Relaxed structures: Pm-3m BaMoO3(110) on P4/mbm Nb3Si2(100)

5 cells of BaMoO3(110) on 5 of Nb3Si2(100), with [1-1-2] along [012]; the film is strained by +4.5% and −2.0% in the plane and −0.7% along its normal. The learned potential PET-MAD placed the film on the substrate, for up to three pairs of terminations. DFT then relaxed up to 6 Å on each side of the interface, with the rest of the substrate held and the rest of the film rigid, and the same atoms of each slab alone.

The interface (25 Ba, 25 Mo, 60 Nb, 75 O and 40 Si atoms), relaxed in r2SCAN+rVV10:
225
Lattice="-6.9948 6.7197 0 -10.4923 -6.7197 0 0 0 40.96" pbc="T T F"
Si -10.49 -4.233 6.753
Si -6.993 -4.233 6.753
Si -10.49 2.487 6.753
Si -6.993 2.487 6.753
Si -3.495 2.487 6.753
Nb -12.239 -2.415 7.306
Nb -8.742 -2.415 7.306
Nb -5.245 -2.415 7.306
Nb -8.742 4.305 7.306
Nb -5.245 4.305 7.306
Nb -8.744 -5.54 8.199
Nb -12.241 1.18 8.199
Nb -8.744 1.18 8.199
Nb -5.246 1.18 8.199
Nb -1.749 1.18 8.199
Si -13.988 -0.82 8.321
Si -10.491 -0.82 8.321
Si -6.993 -0.82 8.321
Si -3.496 -0.82 8.321
Si -6.993 5.9 8.321
Nb -13.988 -3.356 9.311
Nb -10.491 -3.356 9.311
Nb -6.993 -3.356 9.311
Nb -10.491 3.364 9.311
Nb -6.993 3.364 9.311
Si -10.494 -5.89 10.124
Si -13.991 0.83 10.124
Si -10.494 0.83 10.124
Si -6.996 0.83 10.124
Si -3.499 0.83 10.124
Nb -15.739 -1.132 10.478
Nb -12.241 -1.132 10.478
Nb -8.744 -1.132 10.478
Nb -5.246 -1.132 10.478
Nb -8.744 5.587 10.478
Nb -12.242 -4.525 11.507
Nb -8.744 -4.526 11.507
Nb -12.242 2.194 11.507
Nb -8.744 2.194 11.507
Nb -5.247 2.194 11.507
Si -13.99 -2.505 11.787
Si -10.492 -2.505 11.787
Si -6.995 -2.505 11.787
Si -10.492 4.215 11.787
Si -6.995 4.215 11.787
Nb -13.99 0 12.642
Nb -10.492 0 12.642
Nb -6.995 0 12.642
Nb -3.497 0 12.642
Nb 0 0 12.642
Si -10.492 -4.215 13.497
Si -6.995 -4.215 13.497
Si -10.492 2.505 13.497
Si -6.995 2.505 13.497
Si -3.497 2.505 13.497
Nb -12.241 -2.206 13.796
Nb -8.744 -2.206 13.796
Nb -5.246 -2.206 13.796
Nb -8.744 4.514 13.796
Nb -5.246 4.514 13.796
Nb -8.757 -5.606 14.777
Nb -12.229 1.13 14.808
Nb -5.25 1.138 14.844
Nb -1.748 1.107 14.802
Nb -8.743 1.167 14.874
Si -13.998 -0.887 15.137
Si -3.515 -0.878 15.142
Si -6.991 5.831 15.148
Si -10.473 -0.836 15.186
Si -7.013 -0.829 15.171
Nb -7.044 -3.328 15.981
Nb -10.504 3.328 16.006
Nb -13.955 -3.367 16.077
Nb -10.489 -3.343 16.063
Nb -6.971 3.336 16.063
Si -14.003 0.871 16.709
Si -10.492 -5.898 16.811
Si -3.455 0.808 16.85
Si -10.473 0.837 17.009
Si -6.989 0.834 16.956
Nb -5.266 -1.177 17.116
Nb -12.266 -1.144 17.107
Nb -8.762 -1.134 17.15
Nb -8.751 5.464 17.097
Nb -15.722 -1.156 17.159
Nb -8.726 -4.47 17.956
Nb -12.197 -4.447 18.04
Nb -12.337 2.261 18.011
Nb -5.162 2.234 18.086
Nb -8.674 2.237 18.268
Si -10.572 4.114 18.55
Si -13.888 -2.462 18.731
Si -7.054 -2.479 18.699
Si -6.855 4.194 18.697
Si -10.377 -2.564 18.855
Nb -0.388 -0.028 19.249
Nb -13.957 0.304 19.188
Nb -3.531 -0.206 19.251
Nb -11.283 -0.215 19.54
Nb -6.548 0.364 19.608
O -13.177 -3.126 20.187
O -8.145 1.787 20.249
O -7.237 -1.676 20.252
O -1.931 -0.362 20.554
O -14.12 0.869 20.985
Mo -11.526 -2.772 21.4
O -11.905 -0.751 21.478
Mo -6.702 2.674 21.48
O -11.168 -4.758 21.615
Ba -8.433 -3.877 21.61
O -5.458 -3.394 21.561
Mo -5.714 -1.437 21.627
Mo -12.293 1.38 21.625
Ba -9.64 3.908 21.627
O -6.32 0.566 21.688
Ba -14.787 -1.552 21.781
Ba -9.043 -0.13 21.777
Mo -0.339 -0.021 21.837
Ba -3.519 1.471 21.768
O -6.971 4.667 21.768
O -10.789 1.629 22.95
O -10.139 -2.393 22.989
O -16.34 0.346 23.048
O -5.274 2.98 23.038
O -12.945 -3.104 23.094
O -7.311 -1.789 23.121
O -4.45 -1.065 23.067
O -8.033 2.233 23.099
O -1.73 -0.405 23.246
O -13.483 0.977 23.345
Ba -11.919 -0.811 24.433
Ba -11.218 -4.726 24.473
O -8.413 -4.101 24.493
Ba -5.62 -3.436 24.482
Mo -8.778 -2.107 24.475
O -14.719 -1.414 24.511
Mo -3.188 -0.757 24.505
O -9.132 -0.088 24.484
Mo -15.032 0.62 24.506
Ba -6.338 0.598 24.451
O -3.545 1.268 24.514
Mo -9.485 1.925 24.465
Mo -3.896 3.281 24.499
O -9.83 3.942 24.491
Ba -7.05 4.565 24.509
O -12.982 -3.112 25.909
O -10.181 -2.44 25.891
O -7.384 -1.765 25.912
O -4.594 -1.097 25.914
O -16.482 0.258 25.888
O -10.89 1.582 25.878
O -8.085 2.258 25.906
O -5.285 2.94 25.908
O -1.797 -0.425 25.953
O -13.698 0.917 25.982
O -11.209 -4.784 27.313
Ba -8.412 -4.112 27.314
O -5.613 -3.44 27.313
Mo -11.56 -2.768 27.314
Ba -14.707 -1.424 27.314
Mo -5.964 -1.424 27.314
O -11.908 -0.752 27.313
Ba -9.111 -0.08 27.314
Mo -0.368 -0.08 27.314
O -6.313 0.592 27.313
Mo -12.259 1.264 27.314
Ba -3.516 1.264 27.314
Mo -6.663 2.608 27.314
Ba -9.811 3.952 27.314
O -7.012 4.624 27.313
O -12.959 -3.101 28.729
O -10.163 -2.435 28.73
O -7.363 -1.757 28.729
O -4.567 -1.091 28.73
O -1.767 -0.413 28.729
O -16.458 0.253 28.73
O -13.658 0.931 28.729
O -10.863 1.597 28.73
O -8.062 2.275 28.729
O -5.267 2.941 28.73
Ba -11.184 -4.78 30.124
Ba -5.588 -3.436 30.124
Mo -8.765 -2.097 30.146
Mo -3.17 -0.753 30.146
Ba -11.883 -0.748 30.124
Mo -15.061 0.591 30.146
Ba -6.288 0.596 30.124
Mo -9.465 1.935 30.146
Mo -3.869 3.279 30.146
Ba -6.987 4.628 30.124
O -8.417 -4.11 30.173
O -14.712 -1.422 30.173
O -9.116 -0.078 30.173
O -3.52 1.266 30.173
O -9.816 3.954 30.173
O -12.898 -3.099 31.469
O -7.302 -1.755 31.469
O -1.706 -0.411 31.469
O -13.597 0.933 31.469
O -8.001 2.277 31.469
O -10.124 -2.406 31.626
O -4.528 -1.062 31.626
O -16.419 0.282 31.626
O -10.823 1.626 31.626
O -5.227 2.97 31.626
O -11.213 -4.796 32.941
O -5.618 -3.452 32.941
O -11.913 -0.764 32.941
O -6.317 0.58 32.941
O -7.017 4.611 32.941
Ba -8.482 -4.069 33.029
Mo -11.748 -2.754 32.972
Ba -14.778 -1.381 33.029
Mo -6.153 -1.41 32.972
Mo -0.557 -0.066 32.972
Ba -9.182 -0.038 33.029
Mo -12.448 1.278 32.972
Ba -3.586 1.307 33.029
Mo -6.852 2.622 32.972
Ba -9.881 3.994 33.029
O -12.915 -3.04 34.273
O -7.319 -1.696 34.273
O -1.723 -0.352 34.273
O -13.615 0.992 34.273
O -8.019 2.336 34.273

The strained slab of Pm-3m BaMoO3(110) alone (25 Ba, 25 Mo and 75 O atoms), relaxed in r2SCAN+rVV10:
125
Lattice="-6.9948 6.7197 0 -10.4923 -6.7197 0 0 0 28" pbc="T T F"
O -12.989 -3.084 7.119
O -7.393 -1.74 7.119
O -1.797 -0.396 7.119
O -13.688 0.948 7.119
O -8.092 2.292 7.119
O -11.196 -4.829 8.338
Ba -8.496 -4.054 8.256
O -5.6 -3.485 8.338
Ba -14.792 -1.366 8.256
O -11.896 -0.797 8.338
Ba -9.196 -0.022 8.256
O -6.3 0.547 8.338
Ba -3.6 1.322 8.256
Ba -9.895 4.01 8.256
O -7 4.578 8.338
Mo -11.758 -2.728 8.363
Mo -6.162 -1.384 8.363
Mo -0.566 -0.04 8.363
Mo -12.457 1.304 8.363
Mo -6.861 2.648 8.363
O -10.167 -2.439 9.696
O -4.571 -1.094 9.696
O -16.462 0.249 9.696
O -10.867 1.593 9.696
O -5.271 2.937 9.695
O -12.904 -3.203 9.879
O -7.308 -1.86 9.878
O -1.712 -0.515 9.879
O -13.603 0.828 9.878
O -8.007 2.172 9.878
O -8.455 -4.178 11.136
O -14.75 -1.49 11.136
O -9.154 -0.146 11.136
O -3.559 1.198 11.136
O -9.854 3.886 11.136
Ba -11.234 -4.838 11.196
Ba -5.638 -3.494 11.196
Mo -8.81 -2.161 11.16
Ba -11.933 -0.806 11.196
Mo -3.214 -0.818 11.16
Mo -15.105 0.526 11.16
Ba -6.337 0.538 11.196
Mo -9.509 1.87 11.16
Mo -3.913 3.214 11.16
Ba -7.037 4.57 11.196
O -12.997 -3.161 12.613
O -10.199 -2.502 12.566
O -7.401 -1.817 12.613
O -4.603 -1.158 12.566
O -1.805 -0.473 12.613
O -16.494 0.186 12.566
O -13.696 0.87 12.613
O -10.899 1.53 12.566
O -8.1 2.215 12.613
O -5.303 2.874 12.566
O -11.227 -4.841 13.996
Ba -8.431 -4.168 13.997
O -5.632 -3.497 13.996
Mo -11.578 -2.825 13.997
Ba -14.726 -1.48 13.997
Mo -5.983 -1.481 13.997
O -11.927 -0.809 13.996
Ba -9.13 -0.136 13.997
Mo -0.387 -0.137 13.997
O -6.331 0.535 13.996
Mo -12.278 1.207 13.997
Ba -3.534 1.208 13.997
Mo -6.682 2.551 13.997
Ba -9.829 3.895 13.997
O -7.031 4.567 13.996
O -12.977 -3.158 15.412
O -10.181 -2.492 15.412
O -7.381 -1.814 15.412
O -4.586 -1.148 15.412
O -1.785 -0.47 15.412
O -16.477 0.196 15.412
O -13.676 0.874 15.412
O -10.881 1.54 15.412
O -8.081 2.218 15.412
O -5.285 2.884 15.412
Ba -11.203 -4.836 16.807
Ba -5.607 -3.492 16.807
Mo -8.784 -2.154 16.829
Ba -11.902 -0.804 16.807
Mo -3.188 -0.81 16.829
Mo -15.079 0.534 16.829
Ba -6.306 0.54 16.807
Mo -9.483 1.878 16.829
Mo -3.888 3.222 16.829
Ba -7.006 4.571 16.807
O -8.435 -4.167 16.856
O -14.731 -1.479 16.856
O -9.135 -0.135 16.856
O -3.539 1.209 16.856
O -9.834 3.897 16.856
O -12.916 -3.156 18.152
O -7.321 -1.812 18.152
O -1.725 -0.468 18.152
O -13.616 0.876 18.152
O -8.02 2.22 18.152
O -10.142 -2.463 18.309
O -4.546 -1.119 18.309
O -16.438 0.225 18.309
O -10.842 1.569 18.309
O -5.246 2.913 18.309
O -11.232 -4.853 19.624
O -5.636 -3.509 19.624
O -11.931 -0.821 19.624
O -6.335 0.523 19.624
O -7.035 4.555 19.624
Ba -8.501 -4.126 19.711
Mo -11.767 -2.81 19.654
Mo -6.171 -1.466 19.654
Ba -14.796 -1.438 19.711
Ba -9.2 -0.094 19.711
Mo -0.575 -0.122 19.654
Mo -12.466 1.221 19.654
Ba -3.604 1.25 19.711
Mo -6.871 2.565 19.654
Ba -9.9 3.938 19.711
O -12.934 -3.096 20.956
O -7.338 -1.752 20.956
O -1.742 -0.408 20.956
O -13.633 0.936 20.956
O -8.037 2.28 20.956

The interface (25 Ba, 25 Mo, 60 Nb, 75 O and 40 Si atoms), relaxed in r2SCAN+rVV10:
225
Lattice="-6.9948 6.7197 0 -10.4923 -6.7197 0 0 0 40.32" pbc="T T F"
Nb -8.744 -5.45 6.653
Si -13.991 -0.789 6.692
Si -10.494 -0.789 6.692
Si -6.996 -0.789 6.692
Si -3.499 -0.789 6.692
Nb -12.242 1.27 6.653
Nb -8.744 1.27 6.653
Nb -5.247 1.27 6.653
Nb -1.749 1.27 6.653
Si -6.996 5.93 6.692
Nb -13.991 -3.348 7.553
Nb -10.494 -3.348 7.553
Nb -6.997 -3.347 7.553
Nb -10.494 3.372 7.553
Nb -6.997 3.372 7.553
Si -10.493 -5.858 8.455
Si -13.991 0.862 8.455
Si -10.493 0.862 8.455
Si -6.996 0.862 8.455
Si -3.499 0.862 8.455
Nb -15.738 -1.116 8.784
Nb -12.241 -1.116 8.784
Nb -8.744 -1.117 8.784
Nb -5.246 -1.116 8.784
Nb -1.749 -1.116 8.784
Nb -12.242 -4.523 9.801
Nb -8.744 -4.523 9.801
Nb -12.242 2.197 9.801
Nb -8.744 2.197 9.801
Nb -5.247 2.197 9.801
Si -13.991 -2.537 10.058
Si -10.493 -2.537 10.058
Si -6.996 -2.537 10.058
Si -10.493 4.182 10.058
Si -6.996 4.182 10.058
Nb -13.992 -0.01 10.934
Nb -10.494 -0.01 10.934
Nb -6.997 -0.01 10.934
Nb -3.499 -0.01 10.934
Nb -6.997 6.71 10.934
Si -10.492 -4.215 11.775
Si -6.995 -4.215 11.775
Si -10.492 2.505 11.775
Si -6.995 2.505 11.775
Si -3.497 2.505 11.775
Nb -12.241 -2.206 12.074
Nb -8.744 -2.206 12.074
Nb -5.246 -2.206 12.074
Nb -8.744 4.514 12.074
Nb -5.246 4.514 12.074
Nb -8.744 -5.566 13.126
Nb -12.241 1.154 13.126
Nb -8.744 1.154 13.126
Nb -5.246 1.154 13.126
Nb -1.749 1.154 13.126
Si -13.99 -0.855 13.425
Si -10.492 -0.855 13.425
Si -6.995 -0.855 13.425
Si -3.497 -0.855 13.425
Si -6.995 5.865 13.425
Nb -10.475 -3.372 14.262
Nb -6.982 -3.382 14.269
Nb -3.512 3.343 14.276
Nb -10.498 3.358 14.269
Nb -7.008 3.364 14.301
Si -6.998 0.863 15.149
Si -10.481 -5.908 15.172
Si -13.977 0.785 15.202
Si -10.503 0.807 15.194
Si -3.518 0.826 15.185
Nb -15.754 -1.18 15.4
Nb -12.217 -1.14 15.419
Nb -8.729 -1.13 15.403
Nb -5.283 -1.142 15.403
Nb -8.731 5.601 15.434
Nb -12.233 -4.433 16.349
Nb -8.716 -4.485 16.379
Nb -12.227 2.261 16.406
Nb -8.805 2.281 16.362
Nb -5.259 2.224 16.474
Si -10.458 -2.476 16.733
Si -10.501 4.33 16.739
Si -13.958 -2.474 16.755
Si -7.015 -2.548 16.754
Si -7.053 4.193 16.862
Nb -7.12 -0.035 17.636
Nb -17.441 -0.021 17.777
Nb -14.075 0.015 17.839
Nb -3.518 0.093 17.832
Nb -10.362 -0.058 17.912
Si -10.499 -4.265 18.315
Nb -5.291 -1.936 18.535
Si -3.285 2.523 18.502
Si -10.619 2.69 18.462
Nb -5.203 4.458 18.547
Si -7.529 2.384 18.641
Nb -8.699 -2.269 18.699
Nb -12.195 -2.151 18.656
Si -13.656 2.43 18.652
Nb -8.872 4.599 18.75
O -15.762 -0.169 19.12
O -10.431 1.429 19.521
O -10.301 -1.331 19.691
O -4.387 -0.476 19.709
O -5.203 3.718 20.35
Mo -14.704 1.198 20.648
O -8.348 -3.222 20.803
O -9.375 4.736 20.836
Mo -13.844 -2.674 20.895
Mo -9.023 2.608 20.9
Mo -2.87 0.012 20.99
Mo -8.542 -1.22 21.14
Ba -5.895 1.307 21.108
O -3.138 1.957 21.096
O -14.288 -0.726 21.178
O -8.66 0.672 21.204
Ba -10.831 -4.079 21.337
Ba -5.351 -2.81 21.337
Ba -11.74 0.062 21.272
Ba -6.666 5.48 21.346
O -12.634 -2.423 22.444
O -13.483 1.751 22.396
O -7.748 3.065 22.424
O -7.074 -1.1 22.474
O -4.261 -0.433 22.517
O -1.515 0.316 22.511
O -10.608 2.301 22.528
O -9.247 -5.799 22.603
O -9.905 -1.695 22.582
O -4.994 3.659 22.852
Ba -8.211 -3.465 23.869
Ba -14.504 -0.7 23.885
Mo -5.75 -0.727 23.939
Ba -8.905 0.648 23.94
O -6.123 1.286 23.919
Mo -12.064 1.961 23.936
Ba -3.304 1.955 23.911
Mo -6.459 3.284 23.941
Ba -9.595 4.631 23.868
Mo -10.675 -6.096 23.983
O -11 -4.077 24.011
O -5.396 -2.744 23.97
Mo -11.356 -2.056 23.979
O -11.723 -0.046 23.971
O -6.846 5.312 24.021
O -12.782 -2.415 25.349
O -7.16 -1.061 25.347
O -13.47 1.628 25.336
O -7.901 2.94 25.34
O -9.274 -5.771 25.384
O -9.958 -1.723 25.382
O -4.359 -0.386 25.351
O -1.584 0.283 25.376
O -10.668 2.288 25.36
O -5.134 3.595 25.462
Ba -10.999 -4.084 26.765
O -8.2 -3.412 26.765
Mo -14.146 -2.74 26.765
Ba -5.403 -2.74 26.765
Mo -8.55 -1.396 26.765
O -14.495 -0.724 26.765
Ba -11.698 -0.052 26.765
Mo -2.955 -0.052 26.765
O -8.899 0.62 26.765
Mo -14.846 1.292 26.765
Ba -6.102 1.292 26.765
O -3.303 1.964 26.765
Mo -9.25 2.636 26.765
O -9.599 4.652 26.765
Ba -6.802 5.324 26.765
O -9.25 -5.761 28.181
O -12.749 -2.407 28.181
O -9.949 -1.729 28.181
O -7.154 -1.063 28.181
O -4.353 -0.385 28.181
O -1.558 0.281 28.181
O -13.449 1.625 28.181
O -10.649 2.302 28.181
O -7.853 2.968 28.181
O -5.053 3.646 28.181
Mo -10.652 -6.101 29.598
O -11.003 -4.082 29.625
Ba -8.175 -3.408 29.575
O -5.407 -2.738 29.625
Mo -11.352 -2.069 29.598
Ba -14.47 -0.72 29.575
Mo -5.756 -0.725 29.598
O -11.703 -0.05 29.625
Ba -8.874 0.624 29.575
O -6.107 1.294 29.625
Mo -12.051 1.963 29.598
Ba -3.278 1.968 29.575
Mo -6.456 3.306 29.598
Ba -9.574 4.656 29.575
O -6.806 5.326 29.625
O -9.189 -5.759 30.92
O -9.889 -1.727 30.92
O -4.293 -0.383 30.92
O -10.588 2.304 30.92
O -4.992 3.648 30.92
O -12.71 -2.378 31.078
O -7.114 -1.034 31.078
O -1.518 0.31 31.078
O -13.41 1.654 31.078
O -7.814 2.997 31.078
O -8.204 -3.425 32.393
Mo -14.335 -2.726 32.423
Mo -8.739 -1.382 32.423
O -14.499 -0.737 32.393
Mo -3.143 -0.038 32.423
O -8.904 0.607 32.393
Mo -15.034 1.306 32.423
O -3.308 1.951 32.393
Mo -9.439 2.65 32.423
O -9.603 4.639 32.393
Ba -11.069 -4.042 32.48
Ba -5.473 -2.697 32.48
Ba -11.768 -0.01 32.48
Ba -6.172 1.334 32.48
Ba -6.872 5.366 32.48
O -9.206 -5.7 33.724
O -9.906 -1.668 33.724
O -4.31 -0.324 33.724
O -10.605 2.364 33.724
O -5.009 3.708 33.724

The interface (25 Ba, 25 Mo, 60 Nb, 75 O and 40 Si atoms), relaxed in r2SCAN+rVV10:
225
Lattice="-6.9948 6.7197 0 -10.4923 -6.7197 0 0 0 40.96" pbc="T T F"
Nb -13.99 -0.041 6.78
Nb -10.493 -0.041 6.78
Nb -6.995 -0.041 6.78
Nb -3.498 -0.041 6.78
Nb -6.995 6.678 6.78
Si -10.491 -4.155 7.216
Si -6.994 -4.155 7.216
Si -10.491 2.564 7.216
Si -6.994 2.564 7.216
Si -3.497 2.564 7.216
Nb -12.24 -2.239 7.872
Nb -8.742 -2.239 7.872
Nb -5.245 -2.239 7.872
Nb -8.742 4.481 7.872
Nb -5.245 4.481 7.872
Nb -15.738 1.118 8.652
Nb -12.24 1.118 8.652
Nb -8.743 1.118 8.652
Nb -5.245 1.118 8.652
Nb -1.748 1.118 8.652
Si -13.989 -0.882 9.132
Si -10.491 -0.882 9.132
Si -6.994 -0.882 9.132
Si -3.496 -0.882 9.132
Si -6.994 5.838 9.132
Nb -10.494 -3.38 9.877
Nb -6.997 -3.38 9.877
Nb -10.494 3.339 9.877
Nb -6.997 3.339 9.877
Nb -3.499 3.339 9.877
Si -10.492 -5.855 10.741
Si -13.989 0.865 10.741
Si -10.492 0.865 10.741
Si -6.995 0.865 10.741
Si -3.497 0.865 10.741
Nb -15.738 -1.12 11.095
Nb -12.241 -1.12 11.095
Nb -8.743 -1.12 11.095
Nb -5.246 -1.12 11.095
Nb -1.748 -1.12 11.095
Nb -12.241 -4.514 12.094
Nb -8.744 -4.514 12.094
Nb -12.241 2.206 12.094
Nb -8.744 2.206 12.094
Nb -5.246 2.206 12.094
Si -13.99 -2.505 12.393
Si -10.492 -2.505 12.393
Si -6.995 -2.505 12.393
Si -10.492 4.215 12.393
Si -6.995 4.215 12.393
Nb -13.99 0 13.248
Nb -10.492 0 13.248
Nb -6.995 0 13.248
Nb -3.497 0 13.248
Nb 0 0 13.248
Si -10.5 -4.211 14.111
Si -6.997 -4.221 14.105
Si -10.491 2.507 14.116
Si -6.992 2.515 14.106
Si -3.501 2.51 14.086
Nb -12.24 -2.201 14.4
Nb -8.756 -2.211 14.412
Nb -5.236 -2.219 14.401
Nb -8.745 4.516 14.384
Nb -5.243 4.518 14.406
Nb -8.751 -5.579 15.434
Nb -8.736 1.125 15.412
Nb -5.244 1.142 15.419
Nb -1.765 1.162 15.431
Nb -12.235 1.15 15.455
Si -3.507 -0.823 15.747
Si -6.987 -0.894 15.757
Si -13.973 -0.837 15.816
Si -10.519 -0.845 15.808
Si -7.002 5.877 15.757
Nb -3.507 3.352 16.539
Nb -6.981 -3.426 16.598
Nb -10.493 -3.338 16.63
Nb -10.489 3.35 16.644
Nb -6.993 3.332 16.631
Si -6.929 0.752 17.437
Si -10.375 0.831 17.532
Si -10.586 -5.906 17.563
Si -14.112 0.855 17.593
Si -3.518 0.865 17.647
Nb -8.803 5.508 17.579
Nb -8.73 -1.184 17.716
Nb -5.183 -1.195 17.676
Nb -15.798 -1.149 17.71
Nb -12.245 -1.053 17.842
Nb -8.55 2.263 18.603
Nb -12.226 -4.256 18.698
Nb -8.958 -4.309 18.723
Nb -12.195 2.16 18.733
Nb -5.426 2.238 18.932
Si -14.109 -2.553 18.96
Si -6.917 -2.526 18.967
Si -7.09 4.454 19.17
Si -10.453 4.115 19.275
Si -10.439 -2.265 19.38
O -12.119 0.339 19.942
O -6.953 1.488 20.247
O -6.417 -3.225 20.421
O -7.753 4.889 20.644
O -12.042 -4.558 20.65
O -10.727 -1.985 21.098
Mo -10.211 -4.202 21.21
O -9.928 -6.154 21.523
Ba -2.424 -0.054 21.504
Mo -4.771 -2.636 21.587
Ba -7.963 -1.249 21.645
O -5.182 -0.65 21.561
Mo -11.159 0.187 21.584
Ba -14.201 1.27 21.619
Mo -5.517 1.363 21.625
O -11.414 2.135 21.752
Ba -8.661 2.727 21.844
O -5.729 3.426 21.791
Mo -6.162 5.339 21.753
Ba -13.401 -2.756 21.884
O -8.982 -3.695 22.756
O -12.434 -0.406 23.02
O -9.752 0.328 23.017
O -4.091 1.624 22.991
O -10.385 4.455 23.021
O -6.223 -2.983 23.119
O -15.214 -0.986 23.05
O -6.969 0.961 23.088
O -7.527 5.096 23.204
O -11.834 -4.415 23.291
Ba -10.098 -6.039 24.436
Mo -7.667 -3.381 24.405
Ba -10.791 -2.103 24.418
O -14.285 1.337 24.417
O -8.055 -1.385 24.451
Mo -13.935 -0.684 24.477
Ba -5.247 -0.704 24.451
O -2.429 -0.025 24.496
Mo -8.399 0.631 24.465
Mo -2.762 1.941 24.504
Ba -11.527 2.016 24.488
O -8.731 2.672 24.507
Ba -5.918 3.306 24.511
Mo -9.078 4.72 24.485
O -13.62 -2.739 24.553
O -9.086 -3.745 25.818
O -6.291 -3.054 25.888
O -15.355 -1.025 25.884
O -12.536 -0.356 25.885
O -9.779 0.292 25.881
O -6.983 0.965 25.895
O -4.206 1.616 25.89
O -10.479 4.348 25.881
O -7.678 5.009 25.92
O -11.903 -4.435 25.96
O -10.1 -6.078 27.294
Mo -10.451 -4.062 27.294
Ba -13.599 -2.717 27.294
Mo -4.855 -2.718 27.294
O -10.8 -2.046 27.294
Ba -8.003 -1.373 27.294
O -5.204 -0.702 27.294
Mo -11.151 -0.03 27.294
Ba -2.407 -0.029 27.294
Ba -14.298 1.315 27.294
Mo -5.555 1.314 27.294
O -11.499 1.986 27.294
Ba -8.702 2.659 27.294
O -5.903 3.33 27.294
Mo -6.254 5.346 27.294
O -11.85 -4.395 28.71
O -9.054 -3.729 28.71
O -6.254 -3.051 28.71
O -15.35 -1.041 28.71
O -12.549 -0.363 28.71
O -9.754 0.303 28.71
O -6.953 0.981 28.71
O -4.158 1.647 28.71
O -10.453 4.335 28.71
O -7.653 5.013 28.71
Ba -10.075 -6.073 30.104
Mo -7.657 -3.391 30.127
Ba -10.775 -2.041 30.104
Mo -13.952 -0.703 30.127
Ba -5.179 -0.697 30.104
Mo -8.356 0.641 30.127
Ba -11.474 1.991 30.104
Mo -2.76 1.985 30.127
Ba -5.878 3.334 30.104
Mo -9.056 4.673 30.127
O -13.603 -2.715 30.154
O -8.008 -1.371 30.154
O -2.412 -0.028 30.154
O -14.303 1.316 30.154
O -8.707 2.66 30.154
O -11.789 -4.393 31.449
O -6.193 -3.049 31.449
O -12.489 -0.361 31.449
O -6.893 0.983 31.449
O -7.592 5.015 31.449
O -9.015 -3.7 31.606
O -15.31 -1.012 31.606
O -9.714 0.332 31.606
O -4.119 1.676 31.606
O -10.414 4.364 31.606
O -10.105 -6.09 32.922
O -10.804 -2.058 32.922
O -5.208 -0.714 32.922
O -11.504 1.974 32.922
O -5.908 3.318 32.922
Mo -10.64 -4.047 32.952
Ba -13.669 -2.675 33.009
Mo -5.044 -2.703 32.952
Ba -8.073 -1.331 33.009
Mo -11.339 -0.015 32.952
Ba -2.477 0.013 33.009
Mo -5.743 1.329 32.952
Ba -14.368 1.357 33.009
Ba -8.773 2.701 33.009
Mo -6.443 5.36 32.952
O -11.806 -4.333 34.253
O -6.211 -2.989 34.253
O -12.506 -0.301 34.253
O -6.91 1.043 34.253
O -7.61 5.074 34.253
